Relaxed structures: amorphous SiO2/HfO2 with an oxide layer of 50% Ca and 50% Ge

Each slab has the added oxide between SiO2 below and HfO2 above. Learned potentials melted, quenched and relaxed it. DFT then relaxed only its middle, for up to 12 steps.

A slab (Ca4Ge4Hf24O108Si24), relaxed in r2SCAN:
164
Lattice="10.5 0 0 0 10.5 0 0 0 29" pbc="T T F"
O 4.016 4.548 5.471
O 9.2 5.596 5.543
O 1.372 5.433 5.59
O 5.059 8.904 5.551
O 6.581 5.103 5.677
O 3.246 7.139 5.65
O 7.426 7.683 5.716
O 5.934 2.507 5.835
O 7.062 10.428 5.789
O 8.515 2.015 5.938
O 2.529 9.743 5.929
O 0.161 3.307 6.111
Si 5.436 4.038 6.142
Si 2.9 5.617 6.058
Si 7.759 6.128 6.125
O 0.315 0.647 6.24
Si 3.629 8.592 6.222
Si 6.535 8.962 6.218
Si 0.003 4.905 6.264
Si 7.073 1.446 6.368
Si 9.963 1.967 6.641
Si 1.467 10.311 7.014
O 2.956 5.472 7.683
O 7.894 6.068 7.736
O 0.84 8.974 7.732
O 5.168 4.098 7.757
O 10.377 5.223 7.863
O 3.792 8.636 7.858
O 6.391 8.9 7.857
O 7.075 1.338 7.987
O 2.117 0.875 8.087
O 5.305 6.587 8.217
O 9.82 1.981 8.261
Si 4.356 5.309 8.482
O 4.625 1.343 8.566
Si 5.158 8.145 8.599
Si 9.157 5.873 8.716
Si 6.099 1.562 9.22
O 9.667 7.362 9.201
Si -0.001 8.773 9.154
Si 3.165 1.143 9.293
O 9.58 10.106 9.398
Si 9.927 1.206 9.669
O 8.697 4.756 9.837
O 6.461 3.004 9.92
O 3.999 5.216 10.046
O 5.231 8.308 10.167
O 6.319 0.385 10.334
O 3.186 2.436 10.321
O 3.162 10.378 10.31
O 1.053 8.716 10.394
O 0.74 1.424 10.52
O 8.821 2.104 10.503
Si 7.898 3.478 10.576
Si 2.195 9.465 11.231
Si 3.813 5.401 11.655
Si 4.775 8.088 11.689
O 3.201 8.339 11.822
Si 6.064 0.287 11.914
Si 3.651 2.439 11.866
Ca 0.051 3.202 11.887
O 7.879 3.751 12.129
O 2.323 5.725 12.147
O 4.934 6.531 12.119
O 4.888 1.417 12.214
O 4.21 3.91 12.267
O 5.654 9.277 12.454
O 1.7 10.123 12.618
O 7.396 0.767 12.708
O 2.359 2.174 12.854
O 9.852 7.21 13.187
O 10.421 1.277 13.368
Si 1.543 0.91 13.561
Ca 6.507 2.857 13.677
O 0.415 4.551 13.658
Ge 8.808 0.711 13.828
Hf 1.146 6.401 13.762
O 8.766 9.521 14.106
Si 9.484 8.086 14.482
O 5.394 4.335 14.774
O 5.222 0.906 14.913
O 8.402 4.607 14.913
O 2.845 6.478 14.871
O 2.204 0.679 15.027
O 8.213 1.792 15.012
O 0.488 8.192 15.124
Ca 6.329 9.161 15.058
O 4.028 8.958 15.21
Ca 3.28 4.207 15.257
Ge 10.089 4.275 15.316
O 5.547 6.978 15.34
O 0.554 2.768 15.499
O 8.281 7.523 15.489
Ge 3.844 0.156 15.63
Hf 6.731 5.359 15.705
O 0.434 5.805 15.788
Ge 3.918 7.298 16.056
O 6.678 3.603 16.915
O 7.405 10.346 16.876
Hf 7.731 1.796 17.072
Hf 0.651 7.423 17.132
O 2.595 3.358 17.229
O 9.733 3.878 17.205
O 3.904 5.819 17.244
O 2.599 8.17 17.249
O 9.797 8.998 17.254
O 3.987 0.225 17.412
O 5.965 8.503 17.377
Hf 0.815 2.412 17.456
Hf 7.9 7.958 17.497
O 6.935 6.047 17.726
O 9.451 1.414 18.013
O 9.404 6.704 18.146
O 1.322 0.604 18.287
O 1.254 5.971 18.496
O 6.46 1.565 18.568
Hf 2.863 4.741 18.611
Hf 6.109 10.117 18.648
Hf 6.385 4.395 18.713
Hf 2.769 9.657 18.68
Hf 9.972 10.149 18.831
Hf 9.925 4.953 18.872
O 8.012 9.139 19.239
O 0.985 3.543 19.256
O 4.552 3.848 19.326
O 0.979 8.778 19.3
O 8.167 3.845 19.357
O 4.515 9.094 19.425
O 2.8 4.905 20.954
O 6.303 4.906 20.953
O 9.801 4.905 20.953
O 2.799 10.157 20.966
O 6.302 10.156 20.963
O 9.799 10.157 20.968
O 2.801 2.376 21.153
O 6.298 2.377 21.154
O 9.799 2.378 21.154
O 2.8 7.631 21.158
O 6.299 7.63 21.157
O 9.8 7.63 21.158
Hf 1.05 3.491 21.435
Hf 4.55 3.49 21.437
Hf 8.049 3.492 21.436
Hf 4.551 8.743 21.448
Hf 8.05 8.744 21.449
Hf 1.05 8.745 21.45
Hf 2.8 0.907 22.548
Hf 6.299 0.905 22.547
Hf 9.798 0.909 22.549
Hf 2.8 6.152 22.54
Hf 6.299 6.153 22.54
Hf 9.799 6.151 22.54
O 1.05 4.857 22.91
O 4.551 4.856 22.91
O 8.052 4.858 22.91
O 1.051 10.111 22.925
O 4.554 10.109 22.922
O 8.048 10.11 22.924
O 1.05 2.053 22.965
O 4.548 2.051 22.968
O 8.048 2.053 22.966
O 1.05 7.297 22.969
O 4.548 7.297 22.97
O 8.048 7.297 22.969

A slab (Ca4Ge4Hf24O108Si24), relaxed in r2SCAN:
164
Lattice="10.5 0 0 0 10.5 0 0 0 29" pbc="T T F"
O 6.726 3.791 5.193
O 4.233 2.712 5.263
O 1.91 1.123 5.653
O 9.252 4.657 5.689
Si 5.255 3.833 5.878
O 4.84 5.424 5.857
O 0.233 6.815 6.006
O 0.331 9.541 6.028
Si 3.357 1.663 6.179
Si 7.985 3.82 6.221
O 4.16 0.255 6.407
O 8.288 2.269 6.54
O 8.543 8.26 6.482
Si 10.364 5.351 6.645
Si 10.164 8.204 6.641
Si 1.011 0.326 6.754
O 1.026 4.237 6.788
O 6.202 9.382 6.881
O 4.175 7.852 7.013
Si 4.406 6.244 7.223
Si 4.647 9.438 7.26
O 10.489 1.35 7.46
O 2.946 2.609 7.46
O 5.408 3.419 7.475
Si 7.622 9.087 7.535
O 7.623 4.59 7.611
O 3.037 5.492 7.614
Si 8.918 1.454 7.778
Si 2.288 4.052 7.789
O 8.337 10.475 7.872
O 1.908 10.267 7.978
O 9.9 5.67 8.177
O 10.433 8.205 8.255
O 5.475 5.844 8.431
Si 6.268 4.406 8.464
O 4.267 9.809 8.801
O 7.386 8.302 8.92
O 8.599 2.178 9.175
Si 10.288 6.881 9.183
Si 2.768 10.194 9.345
O 1.923 4.014 9.384
O 6.64 3.825 9.914
O 1.084 6.448 10.036
O 2.684 1.076 10.19
O 9.114 7.058 10.348
Si 8.087 8.371 10.341
Si 7.67 2.6 10.443
O 2.225 9.035 10.362
Si 1.584 5.002 10.618
O 8.955 9.66 10.698
O 6.901 1.429 11.132
O 6.888 8.245 11.345
O 8.751 3.353 11.422
O 0.363 4.399 11.504
O 2.863 5.319 11.569
O 10.027 1.24 11.726
Si 2.696 1.426 11.797
Si 1.958 9.063 11.976
Si 9.639 10.238 12.048
Si 10.318 2.832 12.126
Ca 8.844 5.45 12.202
O 5.01 6.784 12.168
O 1.503 2.42 12.326
O 0.373 9.196 12.338
O 3.997 2.118 12.352
O 2.639 10.427 12.531
Si 3.514 6.398 12.593
O 2.556 7.718 12.672
Si 6.21 7.75 12.705
Ca 5.767 0.858 12.831
O 8.614 10.173 13.328
O 7.423 6.852 13.368
O 5.65 8.984 13.54
O 9.795 3.178 13.645
O 3.692 5.586 14.009
Ca 3.028 3.302 14.157
O 9.287 5.543 14.511
O 5.376 2.375 14.605
Si 10.141 4.126 14.948
Ge 8.422 9.978 15.049
O 1.201 4.24 15.086
Ge 7.91 6.516 15.184
O 6.36 5.638 15.354
O 7.836 8.368 15.429
Ge 4.635 5.611 15.536
O 6.982 0.364 15.58
Ca 5.511 8.893 15.733
Ge 5.719 1.564 16.03
O 9.692 0.011 16.07
O 4.091 4.104 16.23
O 9.365 3.57 16.284
O 4.198 7.114 16.307
O 4.512 0.322 16.438
O 8.408 6.462 16.911
O 5.869 2.263 17.719
O 0.497 1.898 18.049
O 0.339 8.789 18.028
Hf 9.822 0.134 18.055
O 2.836 5.491 18.114
O 5.529 8.809 18.113
O 3.009 8.956 18.116
Hf 9.637 3.471 18.209
O 5.412 5.489 18.179
O 3.29 1.918 18.261
Hf 4.061 3.833 18.254
O 10.453 5.408 18.292
Hf 9.47 7.274 18.329
Hf 4.168 0.061 18.418
Hf 4.049 7.156 18.378
O 8.373 9.271 18.581
O 8.479 1.569 18.654
O 7.917 3.935 19.264
Hf 6.809 2.13 19.522
Hf 1.484 5.434 19.641
O 7.925 7.011 19.645
Hf 6.78 8.78 19.624
Hf 1.726 1.933 19.668
Hf 6.674 5.444 19.663
Hf 1.593 8.91 19.655
O 5.769 0.259 19.888
O 2.7 3.743 19.856
O 2.674 7.179 19.925
O 0.221 0.13 20.029
O 2.791 0.14 19.976
O 5.439 3.647 20.044
O 0.199 3.582 20.092
O 0.16 7.224 20.124
O 5.404 7.193 20.118
O 1.358 1.934 21.749
O 6.608 1.936 21.748
O 1.354 8.925 21.746
O 6.604 8.93 21.745
O 1.355 5.424 21.75
O 6.607 5.426 21.75
O 4.08 1.927 21.949
O 9.329 1.928 21.943
O 4.078 5.424 21.949
O 9.328 5.427 21.946
O 4.075 8.922 21.943
O 9.327 8.928 21.937
Hf 5.189 0.174 22.23
Hf 10.441 0.178 22.229
Hf 5.195 3.676 22.236
Hf 10.444 3.677 22.233
Hf 5.19 7.174 22.232
Hf 10.441 7.177 22.229
Hf 2.606 1.924 23.336
Hf 7.856 1.926 23.332
Hf 2.604 5.422 23.338
Hf 7.856 5.427 23.335
Hf 2.603 8.92 23.333
Hf 7.855 8.927 23.328
O 1.307 0.178 23.702
O 6.559 0.18 23.702
O 1.311 3.677 23.711
O 6.562 3.68 23.712
O 1.307 7.174 23.705
O 6.559 7.181 23.703
O 3.748 0.169 23.756
O 9 0.174 23.753
O 3.754 3.672 23.762
O 9.003 3.675 23.756
O 3.749 7.174 23.76
O 9 7.18 23.754

A slab (Ca4Ge4Hf24O108Si24), relaxed in r2SCAN:
164
Lattice="10.5 0 0 0 10.5 0 0 0 29" pbc="T T F"
O 2.177 1.953 5.007
O 4.917 3.121 5.269
O 10.025 1.533 5.425
O 7.594 2.522 5.521
O 1.139 9.95 5.527
O 7.888 10.375 5.654
Si 1.027 1.058 5.785
Si 3.613 2.255 5.78
O 4.228 0.771 5.954
Si 8.544 1.323 6.07
Si 6.32 3.353 6.106
O 6.665 4.953 6.113
O 7.317 7.693 6.051
O 0.892 7.412 6.266
O 9.104 5.886 6.387
O 3.289 8.769 6.405
O 0.946 4.78 6.608
Si 1.653 8.799 6.574
Si 7.544 6.204 6.694
Si 7.343 9.203 6.654
Si 0.102 6.146 6.915
Si 4.272 9.977 6.923
O 5.803 9.532 7.046
O 3.107 3.1 7.08
O 1.308 1.248 7.391
O 6.145 2.661 7.584
Si 2.081 4.221 7.615
O 8.712 1.345 7.714
O 8.376 9.32 7.934
O 3.034 5.487 7.971
O 1.35 9.315 8.116
O 3.615 0.023 8.308
O 7.179 6.339 8.272
Si 2.012 0.276 8.502
O 10.498 6.438 8.495
Si 8.544 0.18 8.838
O 1.311 3.761 8.931
O 5.072 4.418 9.129
Si 4.092 5.628 9.147
Si 5.683 2.9 9.156
O 6.942 0.252 9.325
O 4.498 2.022 9.786
Si 7.455 6.833 9.838
O 9.256 3.874 9.914
O 2.172 0.689 10.046
O 4.146 6.768 10.149
Si 10.498 6.8 10.072
O 9.422 0.176 10.158
O 6.901 2.921 10.208
Si 0.353 3.933 10.234
O 8.953 7.245 10.214
O 6.548 8.193 10.269
Si 6.338 9.864 10.533
O 7.213 5.454 10.66
Si 3.679 0.985 10.766
O 0.533 5.455 10.83
O 0.869 7.969 10.762
Si 7.931 3.99 10.873
O 4.766 10.176 10.871
O 0.866 2.824 11.204
O 7.267 10.305 11.796
Si 8.896 10.466 11.756
O 3.178 1.577 12.158
Ca 5.051 7.456 12.176
Si 0.514 8.665 12.203
O 9.42 9.018 12.198
O 8.297 3.58 12.396
O 1.331 9.994 12.475
O 9.592 1.098 12.617
Hf 1.091 1.538 12.667
O 6.607 6.301 13.101
O 3.122 7.011 13.208
O 0.49 7.541 13.409
O 0.273 3.417 13.686
Si 9.194 3.761 13.803
O 8.979 5.38 14.03
Ca 1.663 5.428 14.078
Si 7.6 6.261 14.298
O 5.182 8.483 14.419
O 1.923 1.175 14.574
O 5.026 1.927 14.732
Ge 3.638 7.755 14.693
O 8.266 7.746 14.755
Ge 10.025 7.8 14.88
Ge 3.406 2.027 15.097
O 8.55 3.021 15.126
O 2.658 3.591 15.484
O 2.701 9.008 15.489
O 10.314 9.359 15.576
O 6.909 5.735 15.676
O 3.456 6.343 15.731
O 0.29 6.49 15.747
Ca 6.293 3.313 15.891
Ca 6.462 9.131 15.985
Hf 1.452 10.302 16.079
O 3.085 1.369 16.81
O 0.107 1.492 16.946
O 7.522 1.495 16.935
Ge 8.923 2.711 17.004
O 10.33 3.984 17.126
Hf 1.625 3.04 17.196
O 7.848 4.051 17.583
Hf 3.703 6.011 17.645
O 5.466 7.429 17.62
O 5.194 4.738 17.655
Hf 6.971 5.768 17.699
Hf 0.246 5.982 17.679
O 8.848 6.991 17.748
O 1.806 7.344 17.802
O 2.059 4.815 17.963
O 5.452 10.154 18.035
O 1.707 10.109 18.135
O 8.844 10.02 18.34
Hf 7.107 0.722 18.78
Hf 3.753 0.756 18.765
Hf 10.483 0.572 18.915
O 8.996 2.124 18.936
O 5.356 2.004 19.047
O 1.923 2.151 18.997
Hf 8.83 8.182 19.431
Hf 5.37 8.289 19.448
Hf 1.878 8.306 19.494
O 0.091 6.596 19.641
O 7.075 6.616 19.632
O 3.685 6.741 19.617
O 3.632 9.389 19.687
O 7.083 9.25 19.822
O 0.102 9.207 19.897
O 0.143 3.954 20.537
O 3.645 3.972 20.542
O 7.138 3.959 20.541
O 0.131 1.399 20.779
O 3.584 1.403 20.761
O 7.219 1.418 20.758
Hf 5.387 2.972 20.941
Hf 1.899 2.99 20.982
Hf 8.883 2.98 20.965
O 1.87 7.41 21.38
O 5.372 7.409 21.374
O 8.885 7.406 21.378
Hf 0.142 5.873 21.578
Hf 3.642 5.876 21.576
Hf 7.147 5.874 21.576
O 5.381 9.982 22.044
O 1.891 4.887 22.075
O 5.392 4.89 22.073
O 8.891 4.883 22.084
O 1.875 9.981 22.056
O 8.875 9.977 22.059
Hf 0.121 0.579 22.604
Hf 3.622 0.582 22.593
Hf 7.123 0.581 22.605
O 1.881 1.917 22.759
O 5.38 1.917 22.761
O 8.882 1.913 22.776
Hf 1.878 8.313 23.185
Hf 5.379 8.318 23.18
Hf 8.881 8.309 23.186
O 0.132 7.058 23.323
O 3.631 7.062 23.317
O 7.132 7.064 23.314
O 0.127 9.499 23.905
O 3.634 9.504 23.896
O 7.121 9.502 23.905

A slab (Ca4Ge4Hf24O108Si24), relaxed in r2SCAN:
164
Lattice="10.5 0 0 0 10.5 0 0 0 29" pbc="T T F"
O 7.251 0.693 5.342
O 4.544 0.043 5.426
O 0.292 7.362 5.373
O 1.915 9.595 5.498
O 9.718 9.804 5.458
O 3.735 7.748 5.567
O 5.562 2.706 5.816
O 0.119 4.393 5.791
Si 0.486 8.895 5.943
Si 3.477 9.357 5.948
Si 5.759 1.071 5.979
Si 8.717 0.44 6.074
O 9.642 1.796 6.073
O 4.323 5.068 6.073
Si 0.344 5.976 6.27
Si 3.5 6.407 6.529
Si 5.507 4.121 6.688
O 1.92 6.02 6.747
Si 10.071 3.192 6.785
O 6.832 5.11 6.82
O 9.479 6.137 7.199
O 8.721 3.647 7.55
O 8.28 10.356 7.546
O 5.866 0.78 7.576
O 0.529 8.757 7.577
O 3.595 9.379 7.577
Si 8.234 5.179 7.687
O 0.654 3.058 8.001
O 4.152 6.838 7.956
O 6.113 8.684 7.962
O 5.189 3.599 8.196
Si 6.819 10.139 8.229
Si 4.563 8.34 8.381
O 0.574 0.648 8.573
O 2.948 2.154 8.881
Si 0.458 9.596 8.949
Si 1.317 2.009 8.995
Si 3.99 3.349 9.313
O 8.17 5.419 9.299
O 2.994 4.662 9.559
O 1.718 9.02 9.811
O 9.645 9.371 9.844
O 6.939 10.402 9.824
O 0.354 5.242 9.884
O 4.353 8.668 9.919
Si 9.338 5.548 10.435
O 0.772 2.289 10.476
Si 1.814 5.113 10.582
O 4.678 2.991 10.741
O 9.265 7.059 10.928
Si 9.401 8.605 11.25
O 2.1 6.555 11.359
Ge 1.784 8.313 11.381
Si 4.675 8.74 11.479
Si 7.061 10.425 11.461
O 5.551 7.428 11.732
O 9.161 4.669 11.781
Si 1.521 2.412 11.902
O 6.839 3.687 11.901
O 1.859 4.086 11.865
O 8.062 9.173 11.9
O 5.507 10.029 11.965
O 2.795 1.523 12.053
Si 5.272 3.529 12.141
O 0.278 8.721 12.175
O 3.214 8.845 12.244
O 7.51 1.17 12.274
O 4.705 5.057 12.387
Si 7.911 4.495 12.799
Si 5.624 6.345 12.913
O 0.459 2.106 13.093
O 7.176 5.938 13.093
O 4.992 2.834 13.639
Ca 2.639 5.478 13.596
Ca 3.771 0.57 13.73
O 4.741 6.864 14.125
O 8.238 3.739 14.181
Ca 8.177 1.431 14.329
Si 0.938 2.369 14.651
O 1.136 4.007 14.656
O 2.312 1.675 15.1
O 4.159 9.262 15.141
Ge 5.005 3.723 15.284
O 3.69 4.805 15.443
O 10.157 1.805 15.499
O 6.312 4.886 15.512
O 6.617 0.421 15.69
O 9.391 5.519 15.733
O 2.113 6.695 15.705
Ge 7.977 4.512 15.994
Hf 4.121 6.99 16.05
Hf 0.75 5.232 16.204
Ge 5.476 9.7 16.151
O 4.972 2.539 16.538
O 6.05 8.032 16.542
O 7.978 2.883 16.754
O 0.749 3.477 17.333
Ca 2.828 1.842 17.372
Hf 9.856 1.875 17.536
O 4.92 0.142 17.631
O 7.777 5.349 17.71
O 3.672 8.327 17.662
Hf 6.416 1.67 17.794
O 4.668 5.912 17.813
O 8.183 0.661 17.945
O 0.92 0.777 17.892
O 1.042 5.796 18.098
Hf 6.72 7.084 18.25
O 0.725 8.484 18.426
O 8.325 8.168 18.45
Hf 2.272 7.337 18.639
O 6.193 3.281 19.028
O 2.92 3.458 19.007
O 9.643 3.07 19.234
Hf 0.977 4.299 19.363
Hf 4.523 4.591 19.362
Hf 4.402 9.637 19.437
Hf 8.118 4.415 19.49
O 6.065 8.51 19.52
Hf 7.944 9.787 19.462
Hf 1.121 10.04 19.473
O 2.916 0.6 19.806
O 6.264 0.572 19.781
O 6.399 5.757 19.913
O 9.752 0.194 19.975
O 9.745 5.524 19.966
O 2.805 5.787 19.961
O 2.771 8.585 20.065
O 1.04 4.557 21.565
O 4.54 4.555 21.563
O 8.037 4.557 21.566
O 1.042 9.808 21.562
O 4.539 9.804 21.564
O 8.037 9.807 21.561
O 1.04 1.834 21.758
O 4.539 1.831 21.758
O 8.039 1.833 21.757
O 1.039 7.082 21.756
O 4.539 7.079 21.758
O 8.038 7.082 21.757
Hf 2.789 0.717 22.049
Hf 6.289 0.717 22.048
Hf 9.789 0.72 22.045
Hf 2.788 5.966 22.046
Hf 6.288 5.966 22.049
Hf 9.788 5.968 22.049
Hf 1.041 3.302 23.149
Hf 4.54 3.301 23.147
Hf 8.039 3.302 23.148
Hf 1.04 8.553 23.145
Hf 4.54 8.55 23.147
Hf 8.039 8.553 23.145
O 2.79 4.593 23.519
O 6.287 4.593 23.521
O 9.789 4.596 23.521
O 2.788 9.843 23.521
O 6.29 9.843 23.52
O 9.788 9.845 23.514
O 2.789 2.152 23.575
O 6.29 2.152 23.574
O 9.789 2.154 23.573
O 2.788 7.402 23.571
O 6.289 7.402 23.573
O 9.789 7.405 23.573

A slab (Ca4Ge4Hf24O108Si24), relaxed in r2SCAN:
164
Lattice="10.5 0 0 0 10.5 0 0 0 29" pbc="T T F"
O 6.674 5.241 5.277
O 9.338 4.465 5.417
O 5.724 2.921 5.521
O 8.583 6.984 5.506
O 5.652 0.36 5.65
O 3.814 4.537 5.732
O 0.122 8.522 5.748
O 7.84 9.416 5.745
O 0.932 2.723 5.793
Si 8.158 5.497 5.906
O 5.369 8.294 5.897
O 1.144 0.239 5.991
Si 5.435 4.437 5.976
O 3.397 1.702 6.084
O 3.029 6.829 6.113
Si 9.041 8.372 6.162
Si 5.002 1.686 6.267
Si 6.322 9.556 6.311
Si 0.051 3.935 6.371
Si 1.845 1.586 6.494
O 1.177 5.092 6.593
O 2.973 9.179 6.638
Si 1.333 9.261 6.595
Si 2.759 5.348 6.695
Si 4.019 7.942 6.729
O 5.596 4.886 7.538
O 8.157 5.403 7.534
O 5.412 1.902 7.812
O 9.838 3.473 7.766
O 8.956 8.503 7.784
O 6.14 9.698 7.929
O 1.737 1.59 8.113
O 4.577 7.365 8.165
O 0.969 8.95 8.152
O 3.217 5.222 8.277
Si 8.679 4.283 8.584
Si 4.744 5.787 8.591
O 9.903 0.354 8.847
Si 5.637 0.492 8.82
Si 9.995 9.21 8.797
O 7.448 3.324 9.042
Si 0.75 1.149 9.301
O 4.499 10.315 9.821
O 6.717 1.05 9.868
O 9.344 4.989 9.91
O 5.472 5.854 10.004
O 0.461 2.452 10.191
O 9.682 8.606 10.212
O 1.526 0.096 10.268
Si 6.731 2.611 10.313
O 5.21 3.206 10.514
O 4.107 7.86 11.089
Si 4.403 9.476 11.232
O 2.738 3.228 11.446
Si 5.001 6.533 11.399
Si 9.661 5.223 11.519
Si 1.162 2.859 11.598
O 7.416 2.607 11.793
Si 4.251 3.653 11.753
O 10.348 6.736 11.809
Si 9.909 8.278 11.753
Si 1.605 10.473 11.875
O 0.337 4.16 12.038
O 5.851 9.541 12.017
O 4.256 5.27 12.112
O 3.165 10.064 12.139
O 6.27 7.002 12.281
O 0.515 9.335 12.366
O 1.172 1.444 12.483
O 8.411 5.156 12.457
O 8.458 8.659 12.474
Si 6.824 8.445 12.758
O 4.857 2.946 13.088
Ge 6.619 2.638 13.367
O 6.816 1.092 14.179
O 6.837 8.612 14.352
O 6.932 3.796 14.591
Ca 8.704 5.101 14.602
Ca 8.731 10.124 14.555
O 0.062 3.995 15.188
Ca 4.907 4.483 15.293
O 0.007 9.218 15.423
O 1.198 6.559 15.776
O 5.113 6.621 15.868
Hf 5.761 0.806 15.977
O 4.55 2.406 16.074
O 4.616 9.795 16.101
Ge 0.996 4.847 16.286
O 8.007 6.567 16.273
Hf 6.423 7.95 16.258
Ge 0.843 8.153 16.424
O 7.484 10.132 16.503
O 2.61 4.385 16.842
O 2.279 8.464 17.44
Ca 3.69 6.425 17.717
O 0.025 5.065 17.817
O 10.341 0.725 17.938
O 2.606 1.059 17.931
Hf 3.709 2.826 17.943
O 4.997 4.469 17.9
O 10.239 8.003 17.888
O 5.17 0.991 18
O 5.114 8.222 18.009
O 7.703 8.163 18.141
Hf 3.715 9.86 18.129
O 7.939 4.375 18.152
Hf 8.742 6.35 18.159
O 7.863 1.473 18.287
Hf 8.725 10.025 18.256
Ge 8.491 2.952 18.972
Hf 1.081 1.083 19.348
O 1.981 3.097 19.259
O 2.047 6.423 19.436
Hf 6.032 4.69 19.572
Hf 0.965 4.798 19.614
O 7.295 6.299 19.628
Hf 6.233 8.101 19.641
Hf 0.934 8.16 19.605
Hf 6.195 1.144 19.687
O 2.107 9.79 19.651
O 7.307 9.952 19.769
O 4.674 2.791 19.912
O 9.983 2.913 19.888
O 4.823 6.353 20.022
O 9.98 6.377 20.018
O 9.984 9.725 20.005
O 4.751 9.882 19.995
O 7.202 2.958 20.186
O 0.607 1.111 21.674
O 5.856 1.103 21.67
O 0.601 4.62 21.671
O 5.85 4.606 21.665
O 0.609 8.125 21.682
O 5.857 8.101 21.673
O 3.326 1.109 21.867
O 8.576 1.11 21.87
O 3.32 4.609 21.858
O 8.573 4.615 21.865
O 3.327 8.112 21.87
O 8.579 8.114 21.877
Hf 4.437 2.86 22.147
Hf 4.44 6.358 22.148
Hf 9.686 2.864 22.151
Hf 9.691 6.364 22.161
Hf 4.442 9.86 22.153
Hf 9.695 9.864 22.165
Hf 1.853 1.113 23.259
Hf 7.102 1.107 23.258
Hf 1.853 4.613 23.255
Hf 7.098 4.608 23.253
Hf 1.858 8.114 23.265
Hf 7.104 8.107 23.261
O 0.552 2.872 23.625
O 5.801 2.859 23.624
O 0.56 6.368 23.635
O 5.805 6.352 23.627
O 0.558 9.872 23.645
O 5.807 9.856 23.631
O 2.996 2.863 23.677
O 8.243 2.861 23.676
O 3.002 6.359 23.676
O 8.248 6.357 23.686
O 3.002 9.864 23.682
O 8.248 9.861 23.688

A slab (Ca4Ge4Hf24O108Si24), relaxed in r2SCAN:
164
Lattice="10.5 0 0 0 10.5 0 0 0 29" pbc="T T F"
O 9.456 5.36 5.312
O 6.75 5.894 5.334
O 4.896 7.964 5.308
O 4.37 0.25 5.609
O 0.571 7.324 5.609
O 1.628 4.806 5.695
O 2.514 9.02 5.71
O 4.18 5.397 5.766
Si 5.356 6.507 5.927
Si 0.357 5.767 6.048
Si 4.083 9.208 6.033
O 6.089 2.103 6.075
O 3.513 2.834 6.054
Si 8.049 5.33 6.139
O 0.042 10.028 6.063
Si 1.043 8.726 6.269
Si 4.574 1.642 6.427
Si 3.06 4.377 6.367
O 7.927 3.803 6.648
O 8.487 1.21 6.844
Si 7.349 2.369 7.056
Si 9.803 0.37 7.267
O 8.207 6.273 7.46
O 5.62 6.753 7.51
O 4.476 9.098 7.614
O 0.142 5.611 7.669
O 1.114 8.47 7.861
O 4.504 1.344 8.031
O 0.369 1.413 7.971
O 2.906 4.525 7.991
Si 4.758 7.742 8.447
O 9.441 9.755 8.395
O 6.78 2.412 8.592
Si 9.351 6.058 8.574
O 3.315 7.041 8.614
Si 0.017 8.71 9.019
Si 3.01 5.576 9.216
Si 5.521 1.654 9.269
O 9.668 7.384 9.428
Si 0.452 1.732 9.602
O 5.867 0.154 9.748
O 0.305 3.333 9.849
O 8.951 5.043 9.757
O 5.358 7.85 9.957
O 4.235 5.117 10.123
O 1.737 5.781 10.207
O 9.64 1.076 10.322
O 0.79 9.244 10.278
O 1.772 1.331 10.44
O 5.216 2.734 10.46
Si 9.768 4.099 10.811
O 7.901 9.046 10.834
Si 5.371 4.312 10.94
O 6.718 5.107 11.026
Si 6.713 10.052 11.001
O 3.137 8.498 11.2
Ca 7.95 6.935 11.338
Si 4.679 8.161 11.435
O 7.235 1.014 11.621
Si 1.612 8.858 11.597
Si 8.81 1.45 11.654
O 8.866 3.087 11.695
Si 1.335 5.963 11.776
O 10.444 5.116 11.899
Si 2.252 1.083 12.009
O 5.605 9.348 12.013
O 3.801 1.015 12.138
O 0.938 7.493 12.167
O 4.781 4.226 12.508
O 4.777 6.914 12.481
O 1.572 10.153 12.52
O 2.516 5.514 12.765
O 9.365 0.736 12.977
O 1.592 2.244 13.004
Ca 5.466 1.88 13.127
Si 4.098 5.572 13.159
O 8.607 8.639 14.137
Ge 8.359 10.373 14.153
O 6.765 0.483 14.378
Ge 2.103 2.259 14.685
O 4.341 5.573 14.744
O 3.853 2.351 14.824
O 6.539 3.511 15.255
O 1.579 0.703 15.367
O 1.836 3.849 15.46
O 9.142 0.428 15.649
O 7.291 6.285 15.633
O 9.889 5.59 15.712
Hf 4.737 3.837 15.957
Hf 8.099 4.501 16.04
Hf 8.487 7.83 16.023
Ge 0.211 0.041 16.258
O 9.688 3.182 16.335
Ca 5.297 7.223 16.376
Ge 0.571 4.494 16.544
Ca 6.368 0.616 16.621
O 0.018 8.783 16.606
O 6.981 8.856 16.589
O 5.024 2.51 17.424
O 4.871 5.238 17.413
O 0.405 0.88 17.785
O 1.121 5.883 17.79
O 8.84 6.966 17.949
O 1.011 3.43 18.025
O 7.929 4.205 18.001
O 8.066 1.183 18.068
O 4.602 0.112 18.34
Hf 9.535 2.595 18.347
Hf 0.266 7.735 18.479
O 4.544 7.609 18.56
O 1.849 8.927 18.982
Hf 4.516 1.993 19.227
Hf 4.539 5.699 19.329
O 3.405 3.881 19.445
Hf 8.377 5.598 19.431
O 9.766 9.323 19.371
Hf 1.046 0.1 19.558
Hf 1.405 4.758 19.572
Hf 4.698 9.211 19.644
Hf 8.08 10.43 19.595
O 9.821 4.096 19.723
O 6.6 9.14 19.755
O 2.767 1.163 20.014
O 6.448 6.087 19.974
O 2.724 6.331 20.046
O 9.828 1.326 20.061
O 6.275 1.469 20.081
O 10.136 6.572 20.058
O 1.12 5.235 21.67
O 4.626 5.236 21.672
O 8.12 5.232 21.673
O 1.119 10.485 21.669
O 4.63 10.485 21.671
O 8.12 10.483 21.674
O 1.119 2.508 21.862
O 4.622 2.51 21.864
O 8.119 2.508 21.87
O 1.121 7.76 21.861
O 4.624 7.76 21.865
O 8.122 7.759 21.867
Hf 2.871 1.396 22.153
Hf 6.37 1.393 22.159
Hf 9.869 1.393 22.156
Hf 2.872 6.646 22.153
Hf 6.372 6.643 22.157
Hf 9.87 6.644 22.155
Hf 1.121 3.98 23.251
Hf 4.621 3.979 23.254
Hf 8.12 3.979 23.257
Hf 1.123 9.23 23.252
Hf 4.625 9.23 23.254
Hf 8.123 9.229 23.256
O 2.873 0.022 23.622
O 6.372 0.02 23.632
O 9.871 0.021 23.629
O 2.87 5.272 23.623
O 6.37 5.27 23.63
O 9.869 5.272 23.628
O 2.869 2.832 23.677
O 6.368 2.829 23.684
O 9.871 2.831 23.681
O 2.872 8.082 23.679
O 6.373 8.079 23.683
O 9.874 8.081 23.679
